Relaxed surfaces of Al2IrO6 (P42/mnm)

Miller indices refer to the conventional cell with roughly a = 4.5 Å, c = 8.9 Å. A slab's termination, or an adsorbate's site, needn't be the most stable one. Unless it was free, the lattice is the bulk crystal's, which may come from another functional.

A (110) slab (16 Al, 8 Ir and 48 O atoms), relaxed in r2SCAN:
72
Lattice="6.2204 0 0 0 8.8126 0 0 0 27.4196" pbc="T T F"
O 3.11 4.406 7.157
O 0 1.491 7.813
O 0 7.322 7.813
Ir 0 0 8.884
O 1.965 0 8.898
O 4.256 0 8.898
O 1.872 2.85 8.928
O 4.348 2.85 8.928
Ir 3.11 4.406 8.871
O 1.872 5.963 8.928
O 4.348 5.963 8.928
Al 3.11 1.441 9.201
Al 0 2.793 9.224
Al 0 6.019 9.224
Al 3.11 7.372 9.201
O 0 4.406 10.08
O 0 1.392 10.315
O 0 7.421 10.315
O 3.11 4.406 10.808
O 3.11 1.507 10.981
O 3.11 7.306 10.981
O 1.235 2.916 12.108
O 4.985 2.916 12.108
Ir 0 4.406 12.141
O 1.235 5.897 12.108
O 4.985 5.897 12.108
O 1.234 0 12.205
Ir 3.11 0 12.218
O 4.986 0 12.205
Al 0 1.474 12.155
Al 3.11 2.956 12.152
Al 3.11 5.857 12.152
Al 0 7.338 12.155
O 3.11 1.528 13.413
O 3.11 4.406 13.366
O 3.11 7.284 13.413
O 0 1.528 14.007
O 0 7.284 14.007
O 0 4.406 14.054
Ir 0 0 15.202
O 1.876 0 15.214
O 4.345 0 15.214
Al 3.11 1.474 15.265
O 1.875 2.916 15.312
O 4.346 2.916 15.312
Al 0 2.956 15.268
Ir 3.11 4.406 15.278
Al 0 5.857 15.268
O 1.875 5.897 15.312
O 4.346 5.897 15.312
Al 3.11 7.338 15.265
O 0 1.507 16.438
O 0 7.306 16.438
O 0 4.406 16.611
O 3.11 1.392 17.104
O 3.11 7.421 17.104
O 3.11 4.406 17.34
Al 0 1.441 18.219
Al 3.11 2.793 18.195
Al 3.11 6.019 18.195
Al 0 7.372 18.219
O 1.145 0 18.522
Ir 3.11 0 18.535
O 5.075 0 18.522
O 1.238 2.85 18.491
O 4.982 2.85 18.491
Ir 0 4.406 18.549
O 1.238 5.963 18.491
O 4.982 5.963 18.491
O 3.11 1.491 19.607
O 3.11 7.322 19.607
O 0 4.406 20.263
